Ca3TeO6 (R-3)

Ca3TeO6 was modelled from Ba3SeO6 (R-3; itself a constructed crystal) by replacing Ba by Ca, then replacing Se by Te.

r2SCAN: meta-GGA DFT (VASP), gave the structure
HSE06: hybrid DFT (VASP), relaxed for itself
PBEsol: plane-wave DFT (GPAW), relaxed for itself
MACE-MPA-0: machine-learned potential, relaxed for itself

Computing times, on virtual CPUs of a shared Intel Xeon server
Method | k-points | One run
r2SCAN (VASP) | 6×6×6 | not given
PBEsol (GPAW) | 6×6×6 | 5.4 min on 2 CPUs
LAK (VASP) | 6×6×6 | not given
TASK (GPAW) | 6×6×6 | 9.8 min on 4 CPUs
HSE12s (VASP) | 3×3×3 | not given
HSE06 (VASP) | 3×3×3 | not given
MACE-MPA-0 | n/a | under 1 s on 1 CPU
One run is the wall time to compute the 10-atom cell from scratch, at fixed geometry with those k-points, plus any analysis of its bands, orbitals and charges, which differs between methods. Semilocal runs correct the energies, forces and stresses of HSE12s (VASP) and HSE06 (VASP) for a coarse k-mesh, and a single run's time leaves them out.

Spin-orbit coupling is left out of the properties listed below, though the crystal holds Te. The HSE06 k-mesh is coarse, which can put its gap about 0.05 eV off.

Trigonal, R-3 (No. 148, hexagonal axes), with a = 5.782 Å, c = 13.806 Å
O 18f (0.0450, 0.4213, 0.2486)
Te 3b (0, 0, 1/2)
Ca 3a (0, 0, 0), 6c (0, 0, 0.2686)

Ca has 6 O at 2.30 to 2.59 Å; Te has 6 O at 1.93 Å.

Property | r2SCAN | HSE06 | PBEsol | MACE-MPA-0
Band gap (eV) | 4.33 | 5.49 | 3.58 | n/a
Formation energy (eV/atom) | −2.640 | −2.462 | −2.472 | −2.538
Volume per atom (Å³) | 13.32 | 13.31 | 13.18 | 13.71
Bulk modulus (GPa) | 117 | n/a | 112 | 103
Harmonic-mean electron mass (m_e) | 0.527 | 0.478 | 0.524 | n/a
Harmonic-mean hole mass (m_e) | 2.32 | 2.29 | 2.24 | n/a
Shear modulus (GPa) | 63 | n/a | 61 | 59
Debye temperature from elasticity (K) | 535 | n/a | 526 | 521
Highest TO phonon at Γ (cm⁻¹) | n/a | n/a | 717 | 684

In r2SCAN the gap is indirect; the valence edge is mainly O p; the conduction edge is mainly O p, Te s and O s. TASK in the program GPAW disagrees on the harmonic-mean electron mass, giving 0.772 m_e.

At 0 K, PBEsol finds no imaginary vibration at the zone centre.